Relaxed structures from a DFT study of CHCHCHCHCCH adsorbed on Si-terminated PtSi(011) (axes b < a < c)

They can include metastable forms and reference structures, such as a clean host or a free molecule. Learned potentials proposed many of the starting structures, and made any amorphous part.

A slab (C6H5Pt48Si48), relaxed in rev-vdW-DF2 with the first 48 atoms held:
107
Lattice="13.2958 0 0 -5.9615 11.8844 0 0 0 25" pbc="T T F"
Si 6.135 1.099 6
Si 12.101 1.52 6
Si 1.321 4.07 6
Si 7.286 4.491 6
Si -3.494 7.041 6
Si 2.472 7.462 6
Si 4.988 10.012 6
Si -2.342 10.433 6
Pt 3.877 0.831 6.859
Pt 8.06 2.352 6.859
Pt -0.938 3.802 6.859
Pt 3.245 5.323 6.859
Pt 7.544 6.773 6.859
Pt -1.569 8.294 6.859
Pt 2.729 9.744 6.859
Pt 6.912 11.265 6.859
Pt 10.164 0.376 7.21
Pt 1.167 1.826 7.21
Pt 5.35 3.347 7.21
Pt 9.648 4.797 7.21
Pt 0.535 6.318 7.21
Pt 4.834 7.768 7.21
Pt -4.279 9.289 7.21
Pt 0.019 10.739 7.21
Si 7.906 0.108 8.069
Si 10.422 2.658 8.069
Si 3.091 3.079 8.069
Si 5.607 5.629 8.069
Si -1.723 6.051 8.069
Si 0.793 8.601 8.069
Si 6.758 9.022 8.069
Si -4.021 11.572 8.069
Si 4.608 0.151 9.099
Si 7.124 2.701 9.099
Si -0.206 3.122 9.099
Si 2.31 5.672 9.099
Si 8.275 6.093 9.099
Si -2.505 8.643 9.099
Si 3.461 9.065 9.099
Si 5.977 11.615 9.099
Pt 0.567 0.984 9.958
Pt 4.866 2.433 9.958
Pt 9.049 3.955 9.958
Pt 0.051 5.405 9.958
Pt 4.234 6.926 9.958
Pt 8.533 8.376 9.958
Pt -0.58 9.897 9.958
Pt 3.719 11.347 9.958
Pt 6.344 4.912 10.222
Pt 5.793 9.416 10.239
Pt 6.952 0.475 10.265
Pt 11.176 1.964 10.264
Pt 2.133 3.451 10.285
Pt -2.664 6.411 10.264
Pt 1.544 7.903 10.26
Pt -3.275 10.865 10.296
Si 6.539 7.241 10.99
Si 2.837 1.3 11.105
Si 8.95 1.626 11.133
Si -1.951 4.261 11.115
Si 4.104 4.626 11.124
Si -0.682 7.576 11.132
Si 1.686 10.213 11.116
Si 7.792 10.558 11.14
Si -0.387 1.221 12.298
Si 5.521 1.618 12.317
Si 8.073 4.119 12.27
Si 0.764 4.603 12.304
Si 3.201 7.173 12.283
Si 9.236 7.573 12.276
Si -1.612 10.11 12.299
Si 4.381 10.586 12.268
Pt 5.215 8.378 12.888
Pt 5.685 3.935 12.99
Pt 10.056 5.365 13.017
Pt 7.291 6.308 12.997
Pt 0.383 11.325 13.047
Pt 10.57 0.975 13.055
Pt 1.585 2.435 13.146
Pt 0.911 6.91 13.067
Pt 3.542 0.384 13.172
Pt 7.84 1.871 13.221
Pt -1.192 3.383 13.194
Pt -1.785 7.83 13.223
Pt 2.427 9.348 13.191
Pt -3.958 9.804 13.183
Pt 6.709 10.83 13.244
Pt 3.072 4.934 13.287
Si 5.079 6.241 14.049
Si 7.311 8.59 14.128
Si 1.29 0.177 14.175
Si 3.821 2.714 14.187
Si 9.801 3.125 14.158
Si -1.002 5.665 14.179
Si 0.152 9.083 14.18
Si 2.678 11.622 14.183
C 6.029 6.561 15.712
C 7.064 7.486 15.653
H 4.131 4.904 15.798
C 4.25 2.331 15.981
H 4.178 1.276 16.271
C 4.918 4.59 16.5
H 7.808 7.479 16.462
C 5.918 5.497 16.684
C 4.788 3.21 16.873
H 6.736 5.321 17.393
H 5.188 2.856 17.831

A slab (C6H5Pt48Si48), relaxed in rev-vdW-DF2 with the first 48 atoms held:
107
Lattice="13.2958 0 0 -5.9615 11.8844 0 0 0 25" pbc="T T F"
Si 6.135 1.099 6
Si 12.101 1.52 6
Si 1.321 4.07 6
Si 7.286 4.491 6
Si -3.494 7.041 6
Si 2.472 7.462 6
Si 4.988 10.012 6
Si -2.342 10.433 6
Pt 3.877 0.831 6.859
Pt 8.06 2.352 6.859
Pt -0.938 3.802 6.859
Pt 3.245 5.323 6.859
Pt 7.544 6.773 6.859
Pt -1.569 8.294 6.859
Pt 2.729 9.744 6.859
Pt 6.912 11.265 6.859
Pt 10.164 0.376 7.21
Pt 1.167 1.826 7.21
Pt 5.35 3.347 7.21
Pt 9.648 4.797 7.21
Pt 0.535 6.318 7.21
Pt 4.834 7.768 7.21
Pt -4.279 9.289 7.21
Pt 0.019 10.739 7.21
Si 7.906 0.108 8.069
Si 10.422 2.658 8.069
Si 3.091 3.079 8.069
Si 5.607 5.629 8.069
Si -1.723 6.051 8.069
Si 0.793 8.601 8.069
Si 6.758 9.022 8.069
Si -4.021 11.572 8.069
Si 4.608 0.151 9.099
Si 7.124 2.701 9.099
Si -0.206 3.122 9.099
Si 2.31 5.672 9.099
Si 8.275 6.093 9.099
Si -2.505 8.643 9.099
Si 3.461 9.065 9.099
Si 5.977 11.615 9.099
Pt 0.567 0.984 9.958
Pt 4.866 2.433 9.958
Pt 9.049 3.955 9.958
Pt 0.051 5.405 9.958
Pt 4.234 6.926 9.958
Pt 8.533 8.376 9.958
Pt -0.58 9.897 9.958
Pt 3.719 11.347 9.958
Pt 6.934 0.464 10.241
Pt 11.201 1.965 10.247
Pt 2.133 3.443 10.263
Pt 6.352 4.943 10.261
Pt -2.687 6.407 10.29
Pt 1.548 7.909 10.274
Pt 5.801 9.381 10.258
Pt -3.27 10.881 10.263
Si 8.941 1.655 11.013
Si 2.832 1.301 11.124
Si -1.966 4.271 11.13
Si 4.116 4.617 11.117
Si 6.508 7.241 11.125
Si -0.69 7.575 11.116
Si 1.716 10.208 11.095
Si 7.794 10.546 11.121
Si -0.433 1.229 12.28
Si 5.474 1.635 12.266
Si 8.026 4.2 12.289
Si 0.691 4.641 12.3
Si 3.21 7.179 12.294
Si 9.195 7.558 12.298
Si -1.607 10.123 12.306
Si 4.396 10.546 12.293
Pt 10.52 0.982 12.962
Pt 7.787 1.892 13.042
Pt 1.52 2.444 13.044
Pt 5.693 3.952 13.027
Pt -3.918 9.88 13.049
Pt 0.386 11.306 12.991
Pt 9.985 5.339 13.131
Pt 0.891 6.948 13.108
Pt 5.197 8.369 13.053
Pt 3.551 0.422 13.211
Pt -1.249 3.408 13.225
Pt 2.993 4.888 13.195
Pt 7.23 6.365 13.212
Pt -1.804 7.816 13.207
Pt 2.447 9.387 13.22
Pt 6.688 10.816 13.201
Si 9.755 3.004 14.128
Si 0.155 9.1 14.141
Si 2.661 11.737 14.087
Si 1.282 0.176 14.175
Si 3.791 2.728 14.165
Si -1.001 5.676 14.167
Si 4.945 6.098 14.168
Si 7.47 8.657 14.168
C 9.411 2.667 15.937
C 8.619 0.149 15.997
C 0.149 9.385 16.008
C 0.649 10.552 16.331
C 1.192 11.753 16.309
H 6.493 0.743 16.367
C 9.032 1.51 16.529
H 3.294 11.263 16.468
H 9.608 3.503 16.62
H -0.106 8.593 16.718
H 8.972 1.531 17.627

A slab (C6H5Pt48Si48), relaxed in rev-vdW-DF2 with the first 48 atoms held:
107
Lattice="13.2958 0 0 -5.9615 11.8844 0 0 0 25" pbc="T T F"
Si 6.135 1.099 6
Si 12.101 1.52 6
Si 1.321 4.07 6
Si 7.286 4.491 6
Si -3.494 7.041 6
Si 2.472 7.462 6
Si 4.988 10.012 6
Si -2.342 10.433 6
Pt 3.877 0.831 6.859
Pt 8.06 2.352 6.859
Pt -0.938 3.802 6.859
Pt 3.245 5.323 6.859
Pt 7.544 6.773 6.859
Pt -1.569 8.294 6.859
Pt 2.729 9.744 6.859
Pt 6.912 11.265 6.859
Pt 10.164 0.376 7.21
Pt 1.167 1.826 7.21
Pt 5.35 3.347 7.21
Pt 9.648 4.797 7.21
Pt 0.535 6.318 7.21
Pt 4.834 7.768 7.21
Pt -4.279 9.289 7.21
Pt 0.019 10.739 7.21
Si 7.906 0.108 8.069
Si 10.422 2.658 8.069
Si 3.091 3.079 8.069
Si 5.607 5.629 8.069
Si -1.723 6.051 8.069
Si 0.793 8.601 8.069
Si 6.758 9.022 8.069
Si -4.021 11.572 8.069
Si 4.608 0.151 9.099
Si 7.124 2.701 9.099
Si -0.206 3.122 9.099
Si 2.31 5.672 9.099
Si 8.275 6.093 9.099
Si -2.505 8.643 9.099
Si 3.461 9.065 9.099
Si 5.977 11.615 9.099
Pt 0.567 0.984 9.958
Pt 4.866 2.433 9.958
Pt 9.049 3.955 9.958
Pt 0.051 5.405 9.958
Pt 4.234 6.926 9.958
Pt 8.533 8.376 9.958
Pt -0.58 9.897 9.958
Pt 3.719 11.347 9.958
Pt 11.207 1.976 10.211
Pt 6.941 0.448 10.267
Pt 2.137 3.438 10.261
Pt 6.355 4.941 10.26
Pt -2.697 6.413 10.298
Pt 1.547 7.915 10.274
Pt 5.802 9.377 10.267
Pt -3.265 10.879 10.265
Si 8.936 1.659 10.981
Si 2.836 1.296 11.125
Si -1.96 4.276 11.085
Si 4.117 4.617 11.116
Si 6.515 7.236 11.131
Si -0.694 7.592 11.128
Si 7.804 10.537 11.118
Si 1.695 10.201 11.172
Si -0.397 1.191 12.272
Si 5.466 1.614 12.265
Si 8.031 4.181 12.288
Si 0.712 4.625 12.307
Si 3.227 7.193 12.305
Si 9.232 7.523 12.303
Si -1.559 10.112 12.306
Si 4.398 10.495 12.301
Pt 10.538 0.942 12.808
Pt 7.776 1.865 13.01
Pt 5.699 3.94 13.02
Pt -3.884 9.847 13.029
Pt 1.533 2.431 13.056
Pt -1.242 3.389 13.146
Pt 0.915 6.938 13.05
Pt 5.224 8.344 13.074
Pt 0.389 11.305 13.131
Pt 3.56 0.403 13.207
Pt 3.009 4.877 13.201
Pt 9.997 5.289 13.176
Pt 7.263 6.35 13.212
Pt -1.786 7.803 13.246
Pt 6.711 10.78 13.201
Pt 2.461 9.409 13.326
Si 9.75 2.901 14.053
Si 1.293 0.145 14.174
Si 3.79 2.71 14.167
Si -0.993 5.688 14.195
Si 4.968 6.08 14.165
Si 7.521 8.639 14.179
Si 0.14 9.066 14.168
Si 2.706 11.811 14.18
H 10.436 4.449 15.698
C 9.31 0.714 15.799
C 9.706 2.033 15.794
C -0.545 5.505 16.015
H 0.352 6.05 16.331
C 10.979 3.937 16.505
H 9.489 0.112 16.7
C 10.527 2.681 16.791
C -1.154 4.675 16.91
H 10.933 2.093 17.623
H -0.72 4.52 17.905

A slab (C6H5Pt48Si48), relaxed in rev-vdW-DF2 with the first 48 atoms held:
107
Lattice="13.2958 0 0 -5.9615 11.8844 0 0 0 25" pbc="T T F"
Si 6.135 1.099 6
Si 12.101 1.52 6
Si 1.321 4.07 6
Si 7.286 4.491 6
Si -3.494 7.041 6
Si 2.472 7.462 6
Si 4.988 10.012 6
Si -2.342 10.433 6
Pt 3.877 0.831 6.859
Pt 8.06 2.352 6.859
Pt -0.938 3.802 6.859
Pt 3.245 5.323 6.859
Pt 7.544 6.773 6.859
Pt -1.569 8.294 6.859
Pt 2.729 9.744 6.859
Pt 6.912 11.265 6.859
Pt 10.164 0.376 7.21
Pt 1.167 1.826 7.21
Pt 5.35 3.347 7.21
Pt 9.648 4.797 7.21
Pt 0.535 6.318 7.21
Pt 4.834 7.768 7.21
Pt -4.279 9.289 7.21
Pt 0.019 10.739 7.21
Si 7.906 0.108 8.069
Si 10.422 2.658 8.069
Si 3.091 3.079 8.069
Si 5.607 5.629 8.069
Si -1.723 6.051 8.069
Si 0.793 8.601 8.069
Si 6.758 9.022 8.069
Si -4.021 11.572 8.069
Si 4.608 0.151 9.099
Si 7.124 2.701 9.099
Si -0.206 3.122 9.099
Si 2.31 5.672 9.099
Si 8.275 6.093 9.099
Si -2.505 8.643 9.099
Si 3.461 9.065 9.099
Si 5.977 11.615 9.099
Pt 0.567 0.984 9.958
Pt 4.866 2.433 9.958
Pt 9.049 3.955 9.958
Pt 0.051 5.405 9.958
Pt 4.234 6.926 9.958
Pt 8.533 8.376 9.958
Pt -0.58 9.897 9.958
Pt 3.719 11.347 9.958
Pt -3.248 10.87 10.216
Pt 6.955 0.468 10.259
Pt 11.171 1.97 10.259
Pt 2.123 3.449 10.283
Pt 6.359 4.94 10.284
Pt -2.68 6.411 10.263
Pt 1.548 7.909 10.265
Pt 5.793 9.37 10.266
Si 7.788 10.566 11.018
Si 2.857 1.298 11.056
Si 8.936 1.645 11.12
Si -1.972 4.27 11.128
Si 4.121 4.622 11.134
Si -0.679 7.568 11.12
Si 1.694 10.21 11.121
Si 6.506 7.235 11.151
Si -0.451 1.226 12.282
Si 5.54 1.652 12.292
Si 8.034 4.214 12.302
Si 0.741 4.589 12.291
Si 3.261 7.15 12.306
Si 9.203 7.558 12.31
Si -1.555 10.109 12.268
Si 4.349 10.536 12.27
Pt -3.911 9.887 12.893
Pt 10.526 0.972 13.03
Pt 0.928 6.898 13.04
Pt 0.396 11.342 13.043
Pt 3.577 0.417 13.115
Pt 1.538 2.372 13.081
Pt 5.718 3.946 13.097
Pt 10.027 5.389 13.063
Pt 5.215 8.352 13.131
Pt 6.657 10.796 13.074
Pt 7.831 1.906 13.209
Pt -1.226 3.394 13.209
Pt 3.033 4.861 13.249
Pt -1.78 7.824 13.201
Pt 2.43 9.325 13.202
Pt 7.257 6.414 13.279
Si 1.293 0.068 14.024
Si 3.786 2.706 14.141
Si 9.782 3.126 14.165
Si -0.974 5.681 14.173
Si 4.957 6.116 14.183
Si 7.515 8.793 14.171
Si 0.151 9.074 14.164
Si 2.654 11.625 14.168
C 3.959 1.926 15.862
C 8.142 9.151 15.906
C -5.043 11.755 15.91
H 13.127 0.077 15.955
H 4.945 1.711 16.286
C 2.84 1.443 16.352
C -4.819 10.356 16.439
H 8.385 8.277 16.523
C 1.62 1.024 16.618
H 1.01 1.625 17.303
H -4.308 10.341 17.411

A slab (C6H5Pt48Si48), relaxed in rev-vdW-DF2 with the first 48 atoms held:
107
Lattice="13.2958 0 0 -5.9615 11.8844 0 0 0 25" pbc="T T F"
Si 6.135 1.099 6
Si 12.101 1.52 6
Si 1.321 4.07 6
Si 7.286 4.491 6
Si -3.494 7.041 6
Si 2.472 7.462 6
Si 4.988 10.012 6
Si -2.342 10.433 6
Pt 3.877 0.831 6.859
Pt 8.06 2.352 6.859
Pt -0.938 3.802 6.859
Pt 3.245 5.323 6.859
Pt 7.544 6.773 6.859
Pt -1.569 8.294 6.859
Pt 2.729 9.744 6.859
Pt 6.912 11.265 6.859
Pt 10.164 0.376 7.21
Pt 1.167 1.826 7.21
Pt 5.35 3.347 7.21
Pt 9.648 4.797 7.21
Pt 0.535 6.318 7.21
Pt 4.834 7.768 7.21
Pt -4.279 9.289 7.21
Pt 0.019 10.739 7.21
Si 7.906 0.108 8.069
Si 10.422 2.658 8.069
Si 3.091 3.079 8.069
Si 5.607 5.629 8.069
Si -1.723 6.051 8.069
Si 0.793 8.601 8.069
Si 6.758 9.022 8.069
Si -4.021 11.572 8.069
Si 4.608 0.151 9.099
Si 7.124 2.701 9.099
Si -0.206 3.122 9.099
Si 2.31 5.672 9.099
Si 8.275 6.093 9.099
Si -2.505 8.643 9.099
Si 3.461 9.065 9.099
Si 5.977 11.615 9.099
Pt 0.567 0.984 9.958
Pt 4.866 2.433 9.958
Pt 9.049 3.955 9.958
Pt 0.051 5.405 9.958
Pt 4.234 6.926 9.958
Pt 8.533 8.376 9.958
Pt -0.58 9.897 9.958
Pt 3.719 11.347 9.958
Pt 5.787 9.378 10.242
Pt -3.243 10.878 10.247
Pt 6.947 0.472 10.263
Pt 11.166 1.972 10.261
Pt 2.128 3.436 10.29
Pt 6.362 4.938 10.273
Pt -2.681 6.41 10.259
Pt 1.544 7.91 10.263
Si 7.794 10.569 11.014
Si 2.848 1.3 11.131
Si 8.931 1.645 11.117
Si -1.973 4.269 11.124
Si 4.125 4.604 11.116
Si 6.53 7.237 11.095
Si -0.687 7.574 11.121
Si 1.685 10.214 11.124
Si -0.455 1.228 12.289
Si 5.506 1.668 12.3
Si 8.025 4.207 12.294
Si 0.714 4.586 12.298
Si 3.208 7.151 12.306
Si 9.211 7.575 12.292
Si -1.58 10.142 12.279
Si 4.327 10.547 12.266
Pt 10.508 0.98 13.026
Pt 0.897 6.908 13.048
Pt 5.2 8.334 12.994
Pt -3.923 9.895 12.961
Pt 6.64 10.804 13.043
Pt 0.374 11.357 13.044
Pt 1.503 2.367 13.132
Pt 5.707 3.976 13.106
Pt 10.012 5.397 13.053
Pt 3.565 0.435 13.225
Pt 7.809 1.915 13.195
Pt -1.251 3.393 13.212
Pt 3.011 4.844 13.207
Pt 7.262 6.414 13.218
Pt -1.793 7.844 13.202
Pt 2.404 9.335 13.211
Si 1.274 0.031 14.129
Si 4.971 6.125 14.141
Si 7.475 8.764 14.086
Si 3.814 2.704 14.167
Si 9.759 3.126 14.168
Si -1.011 5.685 14.168
Si 0.135 9.089 14.175
Si 2.645 11.64 14.164
C -5.03 11.576 15.938
C 4.98 6.398 16.009
C 7.48 9.055 15.997
C 5.478 7.564 16.337
C 6.018 8.767 16.319
H 5.356 9.639 16.39
H 8.123 8.288 16.463
C 7.89 10.417 16.529
H 1.127 0.528 16.622
H 4.736 5.598 16.716
H 7.83 10.438 17.628
